Relaxed surfaces of La2YO3 (P-3m1)

Miller indices refer to the conventional cell with roughly a = 3.5 Å, c = 8.8 Å. A slab's termination, or an adsorbate's site, needn't be the most stable one. Unless it was free, the lattice is the bulk crystal's, which may come from another functional.

A (10-11) slab (16 La, 24 O and 8 Y atoms), relaxed in r2SCAN:
48
Lattice="3.5122 0 0 0 18.9395 0 0 0 27.1618" pbc="T T F"
O 0 3.816 8.107
La 1.756 2.425 8.201
La 0 11.728 8.253
O 1.756 9.823 8.661
O 0 0.58 8.918
Y 0 8.532 9.359
Y 1.756 18.016 9.359
O 1.756 7.052 9.878
O 0 16.633 9.905
La 0 5.03 10.205
La 1.756 14.542 10.172
O 1.756 3.197 10.521
O 0 12.786 10.525
La 1.756 11.025 11.078
La 0 1.535 11.337
O 0 8.95 11.567
O 1.756 18.48 11.554
Y 1.756 7.479 12.154
Y 0 17.01 12.177
O 0 6.06 12.71
O 1.756 15.577 12.656
La 0 13.555 13.013
La 1.756 4.052 13.099
O 1.756 11.743 13.456
O 0 2.312 13.705
La 1.756 0.5 14.148
La 0 10.003 14.062
O 1.756 7.995 14.451
O 0 17.417 14.506
Y 0 6.576 15.007
Y 1.756 15.984 14.985
O 1.756 5.105 15.595
O 0 14.514 15.608
La 1.756 12.519 15.825
La 0 3.029 16.084
O 1.756 1.269 16.636
O 0 10.857 16.641
La 1.756 9.024 16.957
La 0 18.452 16.99
O 0 7.003 17.284
O 1.756 16.361 17.257
Y 1.756 5.523 17.803
Y 0 14.978 17.803
O 1.756 13.475 18.244
O 0 4.232 18.5
La 1.756 2.326 18.909
La 0 11.63 18.961
O 1.756 10.239 19.055

A (10-13) slab (20 La, 30 O and 10 Y atoms), relaxed in r2SCAN:
60
Lattice="3.5122 0 0 0 25.588 0 0 0 26.3001" pbc="T T F"
La 1.756 5.281 7.988
O 0 3.909 8.228
La 0 17.998 8.164
O 0 6.887 8.891
O 1.756 19.789 8.906
Y 1.756 8.585 8.987
O 0 10.051 9.074
Y 0 21.341 9.06
O 1.756 22.853 9.159
La 1.756 11.939 9.546
La 0 24.729 9.663
O 1.756 0.9 9.883
O 0 13.608 9.859
La 1.756 15.489 10.244
La 0 2.709 10.29
O 1.756 4.768 10.813
O 0 17.535 10.852
Y 0 6.324 11.104
O 1.756 7.846 11.141
Y 1.756 19.048 11.053
O 0 20.609 11.206
La 0 9.777 11.745
La 1.756 22.559 11.825
O 1.756 11.637 11.902
O 0 24.406 12.023
La 0 13.432 12.427
La 1.756 0.615 12.478
O 0 2.599 12.967
O 1.756 15.403 12.99
Y 1.756 4.117 13.15
Y 0 16.911 13.15
O 0 5.635 13.333
O 1.756 18.419 13.31
La 1.756 7.618 13.822
La 0 20.39 13.873
O 0 9.416 14.277
O 1.756 22.185 14.398
La 1.756 11.262 14.475
La 0 24.045 14.555
O 0 13.212 15.094
O 1.756 0.387 15.159
Y 0 1.909 15.196
Y 1.756 14.774 15.247
O 0 16.286 15.449
O 1.756 3.466 15.487
La 0 5.524 16.01
La 1.756 18.333 16.056
O 1.756 7.333 16.417
O 0 20.214 16.441
La 0 9.093 16.637
La 1.756 21.883 16.754
O 1.756 10.969 17.141
Y 0 12.48 17.241
O 0 23.77 17.226
Y 1.756 25.236 17.313
O 0 1.346 17.409
O 1.756 14.033 17.394
O 0 4.325 18.072
La 0 15.823 18.136
La 1.756 2.952 18.312

A (10-14) slab (12 La, 18 O and 6 Y atoms), relaxed in r2SCAN:
36
Lattice="3.5122 0 0 0 15.1145 0 0 0 25.9224" pbc="T T F"
La 1.756 1.237 7.936
O 0 2.919 8.252
O 1.756 8.801 8.388
Y 0 10.108 8.619
O 1.756 11.637 8.905
La 1.756 4.43 9.161
La 0 13.435 9.502
O 1.756 0.183 10.016
O 0 6.218 10.041
Y 1.756 7.722 10.268
O 0 9.239 10.744
La 0 1.969 10.813
La 1.756 11.223 11.477
O 1.756 3.9 11.662
O 0 12.967 12.048
Y 0 5.358 12.179
O 1.756 6.905 12.482
La 1.756 14.63 12.467
O 0 1.289 13.44
La 0 8.678 13.455
Y 1.756 2.835 13.743
O 1.756 10.341 13.874
O 0 4.294 14.261
La 0 12.085 14.446
La 1.756 6.224 15.109
O 1.756 14.069 15.178
Y 0 0.471 15.655
O 1.756 1.975 15.881
O 0 8.011 15.906
La 1.756 9.873 16.42
La 0 3.763 16.761
O 0 11.671 17.018
Y 1.756 13.201 17.303
O 0 14.507 17.534
O 1.756 5.274 17.67
La 0 6.957 17.987

A (11-23) slab (14 La, 21 O and 7 Y atoms), relaxed in r2SCAN with the first 15 atoms held:
42
Lattice="6.0832 0 0 3.0416 10.4009 0 0 0 26.0785" pbc="T T F"
La 4.055 3.406 11.623
Y 3.042 6.843 11.605
La 8.111 10.28 11.588
O 7.097 7.858 12.202
O 3.042 1.198 12.362
O 2.028 4.938 12.523
La 1.014 2.516 13.137
Y 6.083 5.953 13.119
La 5.069 9.391 13.102
O 4.055 6.969 13.716
O 6.083 0.308 13.877
O 5.069 4.048 14.037
Y 3.042 5.064 14.634
La 8.111 8.501 14.616
La 4.055 1.627 14.651
O 5.755 3.894 8.22
O 4.735 7.357 8.289
La 4.998 1.762 8.497
La 3.968 5.233 8.536
Y 3.033 8.645 8.652
O 3.06 2.973 9.231
O 7.157 9.686 9.338
O 2.006 6.765 9.502
Y 6.082 7.784 9.994
La 2.092 0.813 10.103
La 7.148 4.279 10.135
O 6.063 2.088 10.659
O 4.038 8.776 10.693
O 5.1 5.809 10.894
O 7.082 6.083 15.248
O 2.043 3.143 15.545
O 6.074 9.852 15.504
La 5.024 7.659 16.088
La 0.952 0.728 16.161
Y 6.115 4.191 16.248
O 4.086 5.15 16.68
O 5.06 2.287 16.887
O 3.074 8.973 16.957
Y 3.103 3.307 17.568
La 7.2 10.135 17.65
La 2.204 6.742 17.73
O 1.419 4.637 17.92

A (0001) slab (4 La, 6 O and 2 Y atoms), relaxed in r2SCAN with the first 5 atoms held:
12
Lattice="3.5122 0 0 -1.7561 3.0416 0 0 0 31.799" pbc="T T F"
O 0 2.028 12.655
Y 0 0 13.833
O 1.756 1.014 15.011
La 0 2.028 16.788
O 0 0 18.317
La 0 2.028 7.883
O 0 0 9.414
La 1.756 1.014 10.897
La 1.756 1.014 19.784
O 0 2.028 21.402
Y 0 0 22.902
O 1.756 1.014 23.629

A (11-22) slab (14 La, 21 O and 7 Y atoms), relaxed in r2SCAN:
42
Lattice="6.0832 0 0 0 9.6312 0 0 0 26.5663" pbc="T T F"
La 1.697 2.704 7.789
O 4.761 7.681 8.317
O 0.097 4.207 8.389
Y 3.012 8.933 8.502
La 4.29 5.49 8.677
O 1.063 0.514 8.911
La 5.065 2.144 9.502
O 1.987 7.294 9.662
O 2.966 3.6 9.779
Y 6.069 8.405 9.953
O 3.993 9.465 10.462
La 1.022 4.948 10.563
La 2.015 1.537 11.083
O 5.066 6.612 11.201
O 0 2.911 11.695
Y 3.037 7.706 11.664
La 4.052 4.296 12.137
O 1.023 8.835 12.113
La 5.07 0.852 12.726
O 2.028 5.958 12.835
O 3.042 2.254 13.283
Y 0 7.07 13.283
O 4.056 8.182 13.731
La 1.013 3.656 13.84
La 2.031 0.212 14.43
O 5.06 5.305 14.453
O 0 1.597 14.871
Y 3.047 6.433 14.903
O 1.017 7.528 15.365
La 4.068 2.972 15.483
La 5.062 9.192 16.004
O 2.09 4.674 16.104
Y 0.014 5.735 16.613
O 3.117 0.908 16.787
O 4.096 6.845 16.904
La 1.018 2.364 17.064
O 5.02 3.994 17.655
La 1.794 8.65 17.889
Y 3.072 5.207 18.064
O 5.986 0.301 18.178
O 1.322 6.458 18.249
La 4.386 1.804 18.777

A (11-24) slab (16 La, 24 O and 8 Y atoms), relaxed in r2SCAN:
48
Lattice="6.0832 0 0 0 11.3915 0 0 0 26.6298" pbc="T T F"
La 0.642 5.659 8.025
O 0.634 11.244 8.34
O 5.91 3.539 8.389
Y 6.001 9.252 8.549
La 5.106 1.434 8.687
O 5.085 7.237 9.234
La 4.015 4.71 9.524
O 4.135 10.123 9.494
O 3.117 2.311 9.744
Y 3.076 8.1 9.834
La 2.068 0.175 10.195
O 2.014 6.173 10.555
O 1.021 9.147 10.561
La 1.019 3.683 10.75
O 6.054 1.291 10.928
Y 0.017 7.059 11.265
La 5.107 10.443 11.81
O 5.048 5.1 11.918
O 4.019 8.013 11.974
La 4.078 2.581 12.114
O 3.049 0.246 12.47
Y 3.035 5.997 12.645
O 2.031 3.975 13.242
La 2.009 9.391 13.177
O 1.011 6.897 13.388
La 1.032 1.481 13.453
Y 0.007 4.874 13.985
O 6.076 10.626 14.16
La 5.047 8.291 14.516
O 5.106 2.858 14.656
O 4.077 5.771 14.712
La 4.018 0.429 14.82
Y 3.024 3.812 15.365
O 3.07 9.581 15.702
La 2.022 7.189 15.88
O 2.02 1.724 16.069
O 1.027 4.698 16.075
La 0.974 10.697 16.434
Y 6.049 2.771 16.796
O 6.008 8.56 16.885
O 4.99 0.748 17.135
La 5.11 6.161 17.106
O 4.04 3.634 17.395
La 4.019 9.437 17.943
Y 3.124 1.619 18.081
O 3.215 7.332 18.241
O 2.408 11.019 18.289
La 2.399 5.213 18.604

A (10-11) slab (8 La, 12 O and 4 Y atoms), relaxed in r2SCAN with the first 9 atoms held:
24
Lattice="3.5122 0 0 1.7561 9.4697 0 0 0 26.6928" pbc="T T F"
La 3.512 1.496 11.169
O 3.512 8.957 11.559
Y 1.756 7.516 12.141
O 3.512 6.075 12.723
La 1.756 4.066 13.112
O 3.512 2.292 13.581
La 1.756 0.519 14.05
O 1.756 7.98 14.439
Y 3.512 6.539 15.021
O 3.512 3.839 8.115
La 1.756 2.397 8.239
O 3.512 0.48 8.688
Y 3.512 8.581 9.342
O 1.756 7.082 9.855
La 3.512 5.069 10.13
O 1.756 3.311 10.526
O 1.756 5.085 15.614
La 3.512 3.036 16.008
O 1.756 1.278 16.525
La 1.756 9.003 16.948
O 3.512 6.952 17.266
Y 1.756 5.518 17.82
O 3.512 4.177 18.436
La 1.756 2.265 18.828

A (03-32) slab (22 La, 33 O and 11 Y atoms), relaxed in r2SCAN:
66
Lattice="3.5122 0 0 0 27.583 0 0 0 26.2036" pbc="T T F"
La 0 6.329 7.922
O 1.756 19.702 8.258
O 0 23.071 8.34
Y 1.756 9.349 8.354
La 0 12.322 8.371
La 1.756 15.335 8.751
La 1.756 21.845 9.04
O 1.756 26.457 8.985
Y 0 18.702 9.062
O 1.756 5.091 9.184
O 0 1.862 9.402
La 0 25.111 9.459
O 0 8.379 9.626
Y 1.756 0.752 10.033
O 1.756 10.99 10.075
O 0 14.285 10.154
La 0 3.868 10.474
O 1.756 17.882 10.485
O 0 20.487 10.751
O 1.756 23.793 10.839
La 1.756 6.975 10.901
Y 0 10.035 11.222
O 0 27.309 11.437
La 1.756 13.155 11.508
La 0 16.327 11.698
O 1.756 2.357 11.917
Y 1.756 19.502 12.019
O 0 5.715 12.213
La 0 22.708 12.33
O 1.756 9.106 12.541
La 1.756 25.766 12.691
O 0 11.666 12.934
Y 0 1.342 13.102
O 1.756 15.133 13.102
O 0 18.6 13.27
La 1.756 4.5 13.512
O 1.756 21.16 13.663
La 0 7.558 13.874
O 0 24.551 13.991
Y 1.756 10.765 14.185
O 1.756 0.326 14.286
La 0 13.939 14.505
La 1.756 17.111 14.696
O 0 2.957 14.766
Y 0 20.232 14.982
La 1.756 23.291 15.302
O 1.756 6.473 15.365
O 0 9.779 15.453
O 1.756 12.385 15.718
La 0 26.398 15.73
O 0 15.981 16.05
O 1.756 19.276 16.129
Y 1.756 1.932 16.171
O 0 21.888 16.578
La 0 5.155 16.744
O 0 0.822 16.801
O 1.756 25.176 17.02
Y 0 11.564 17.142
O 1.756 3.809 17.219
La 1.756 8.421 17.164
La 1.756 14.931 17.453
La 0 17.944 17.833
Y 1.756 20.918 17.85
O 0 7.195 17.864
O 1.756 10.564 17.946
La 0 23.938 18.282

A (10-13) slab (10 La, 15 O and 5 Y atoms), relaxed in r2SCAN with the first 11 atoms held:
30
Lattice="3.5122 0 0 1.7561 12.794 0 0 0 25.7434" pbc="T T F"
O 3.512 9.429 11.147
La 1.756 11.224 11.527
O 1.756 0.399 12.084
Y 3.512 1.947 12.213
O 1.756 3.496 12.343
La 3.512 5.465 12.899
O 1.756 7.26 13.279
La 3.512 9.055 13.659
O 1.756 11.023 14.216
Y 3.512 12.572 14.345
O 3.512 1.327 14.475
O 1.756 5.026 8.004
Y 3.512 6.34 8.105
O 1.756 7.966 8.16
La 3.512 9.795 8.72
O 1.756 11.57 8.901
La 1.756 0.488 9.445
O 3.512 2.523 9.981
Y 1.756 4.051 9.965
O 3.512 5.614 10.266
La 1.756 7.643 10.811
La 1.756 3.303 15.042
O 3.512 5.165 15.512
La 1.756 7.063 15.832
O 3.512 8.966 16.288
Y 1.756 10.408 16.403
O 3.512 11.98 16.537
La 3.512 1.088 17.126
O 1.756 2.73 17.704
La 3.512 4.438 17.781

A (21-33) slab (20 La, 30 O and 10 Y atoms), relaxed in r2SCAN with the first 24 atoms held:
60
Lattice="9.2923 0 0 0.6637 9.6083 0 0 0 26.0899" pbc="T T F"
O 1.327 5.895 11.039
Y 8.629 7.132 11.104
O 6.637 8.369 11.169
La 3.982 0.557 11.449
O 1.991 2.122 11.641
La 9.292 3.687 11.832
O 7.301 5.483 12.112
Y 5.31 6.72 12.177
O 3.319 7.957 12.242
La 0.664 0.144 12.522
O 7.965 1.709 12.714
La 5.974 3.274 12.905
O 3.982 5.07 13.185
Y 1.991 6.307 13.25
O 9.292 7.544 13.315
La 7.301 9.34 13.595
O 4.646 1.297 13.787
La 2.655 2.861 13.978
O 0.664 4.658 14.258
Y 7.965 5.894 14.323
O 5.974 7.131 14.388
La 3.982 8.927 14.668
O 1.327 0.884 14.86
La 8.629 2.449 15.051
Y 9.104 8.276 7.98
O 1.49 6.853 8.133
La 4.489 1.726 8.171
La 0.878 4.686 8.199
O 2.658 3.213 8.329
O 7.177 9.474 8.275
O 7.897 6.685 9.015
Y 5.914 7.895 9.036
O 4.09 9.203 9.103
La 1.39 1.354 9.366
O 8.769 3.215 9.476
La 6.695 4.495 9.678
Y 2.628 7.534 9.935
O 4.621 6.281 10.028
O 9.895 8.786 10.055
La 7.383 1.076 10.298
O 5.319 2.472 10.331
La 3.359 4.052 10.732
O 6.62 4.23 15.367
Y 4.613 5.445 15.465
O 2.714 6.746 15.542
La 0.701 8.526 15.776
O 7.337 0.52 16.122
La 5.269 1.948 16.165
O 3.251 3.801 16.258
Y 1.289 5.017 16.484
O 8.571 6.242 16.459
La 6.723 8.137 16.81
O 4.581 9.419 17.017
La 2.037 1.676 17.102
O 9.276 3.424 17.387
O 5.529 6.167 17.381
Y 7.29 4.731 17.492
La 3.291 7.831 18.063
O 1.627 9.37 18.148
La 8.345 1.215 18.294

A (30-31) slab (22 La, 33 O and 11 Y atoms), relaxed in r2SCAN with the first 25 atoms held:
66
Lattice="3.5122 0 0 1.7561 27.0753 0 0 0 26.5502" pbc="T T F"
O 1.756 25.449 11.214
Y 1.756 8.569 11.346
O 3.512 18.765 11.478
La 3.512 2.48 11.678
O 1.756 13.025 11.85
La 3.512 23.57 12.022
O 3.512 7.285 12.221
Y 1.756 17.481 12.354
O 1.756 0.601 12.486
La 3.512 11.392 12.685
O 1.756 21.936 12.857
La 1.756 5.406 13.029
O 3.512 16.196 13.229
Y 1.756 26.392 13.361
O 1.756 9.512 13.493
La 3.512 20.303 13.693
O 3.512 3.772 13.865
La 1.756 14.317 14.037
O 3.512 25.108 14.236
Y 3.512 8.228 14.368
O 1.756 18.423 14.501
La 1.756 2.139 14.7
O 3.512 12.683 14.872
La 1.756 23.228 15.044
O 1.756 6.944 15.244
La 1.756 14.823 7.922
O 3.512 4.089 8.14
Y 3.512 8.833 8.424
La 1.756 2.746 8.47
O 3.512 13.384 8.743
La 1.756 23.729 8.709
O 3.512 25.19 8.735
O 1.756 19.09 8.99
O 1.756 7.573 9.247
Y 3.512 17.852 9.302
O 3.512 1.094 9.588
La 1.756 11.797 9.61
O 3.512 22.335 9.713
La 3.512 5.707 9.972
O 1.756 16.455 10.27
Y 3.512 26.693 10.283
O 3.512 9.842 10.437
O 1.756 3.934 10.577
La 1.756 20.697 10.632
La 3.512 14.646 10.963
Y 3.512 17.142 15.361
O 3.512 0.229 15.463
La 1.756 11.067 15.76
O 3.512 21.708 15.969
La 3.512 5.03 16.074
O 1.756 15.884 16.297
O 3.512 9.255 16.447
Y 3.512 26.088 16.438
La 1.756 20.073 16.686
O 1.756 3.417 16.992
La 3.512 13.928 17.108
O 1.756 24.702 17.083
Y 1.756 7.867 17.426
O 3.512 18.111 17.422
O 3.512 6.626 17.726
O 1.756 0.586 17.942
La 3.512 2.03 18.027
O 1.756 12.344 17.972
La 3.512 23.014 18.141
Y 1.756 16.956 18.294
La 3.512 10.902 18.801

A (11-24) slab (16 La, 24 O and 8 Y atoms), relaxed in r2SCAN:
48
Lattice="6.0832 0 0 0 11.3915 0 0 0 26.7699" pbc="T T F"
La 0.755 3.547 7.986
O 1.57 5.708 8.158
O 5.972 1.395 8.465
Y 6.009 6.997 8.647
La 5.101 10.738 8.806
O 5.01 5.106 9.318
La 4.061 2.539 9.585
O 4.068 7.967 9.601
O 3.106 0.164 9.789
Y 2.979 5.948 9.848
La 2.12 9.439 10.307
O 2.023 4.004 10.658
O 0.996 6.971 10.686
La 1.038 1.519 10.804
O 0.002 10.539 11.033
Y 6.069 4.888 11.344
La 5.122 8.302 11.843
O 5.049 2.923 11.983
O 4.015 5.858 12.06
La 4.091 0.411 12.184
O 3.039 9.445 12.57
Y 3.034 3.841 12.718
O 2.043 1.811 13.303
La 2.014 7.213 13.268
O 0.999 4.729 13.467
La 1.028 10.719 13.502
Y 0.008 2.699 14.052
O 0.003 8.487 14.2
La 5.034 6.13 14.586
O 5.11 0.682 14.71
O 4.076 3.617 14.786
La 4.003 9.629 14.927
Y 3.056 1.652 15.426
O 3.04 7.392 15.737
La 2.004 5.021 15.965
O 1.019 2.536 16.111
O 2.046 10.961 16.083
La 0.922 8.492 16.462
Y 0.063 0.592 16.922
O 6.019 6.376 16.981
La 5.064 4.001 17.185
O 5.057 9.964 17.169
O 4.115 1.434 17.452
La 4.024 7.194 17.964
Y 3.116 10.934 18.122
O 3.152 5.145 18.305
O 1.471 0.832 18.612
La 2.287 2.993 18.784

A (20-21) slab (14 La, 21 O and 7 Y atoms), relaxed in r2SCAN with the first 18 atoms held:
42
Lattice="3.5122 0 0 1.7561 18.192 0 0 0 25.4449" pbc="T T F"
O 1.756 0.314 10.819
O 3.512 7.002 10.925
O 1.756 12.754 10.872
La 1.756 5.081 11.627
La 3.512 11.077 11.616
Y 1.756 17.175 11.621
O 1.756 9.155 12.318
O 3.512 3.404 12.371
O 3.512 15.844 12.424
La 1.756 1.727 13.115
Y 3.512 7.825 13.121
La 1.756 13.923 13.127
O 1.756 17.997 13.818
O 1.756 6.494 13.924
O 3.512 12.246 13.871
La 3.512 4.573 14.626
La 1.756 10.568 14.614
Y 3.512 16.666 14.62
O 3.512 12.939 8.237
O 3.512 0.722 8.305
La 3.512 5.467 8.324
O 1.756 6.906 8.417
La 1.756 11.575 8.647
Y 3.512 17.731 8.721
O 1.756 3.995 9.253
O 3.512 9.762 9.414
O 1.756 16.288 9.467
La 3.512 2.333 10.079
Y 1.756 8.335 10.06
La 3.512 14.426 10.15
O 3.512 8.661 15.304
O 1.756 3.01 15.462
O 1.756 15.362 15.479
La 3.512 1.341 16.116
Y 1.756 7.328 16.128
La 3.512 13.347 16.183
O 3.512 5.924 16.705
O 3.512 17.51 16.733
O 1.756 11.732 16.92
Y 1.756 16.308 17.539
La 3.512 10.194 17.628
La 1.756 4.245 17.721
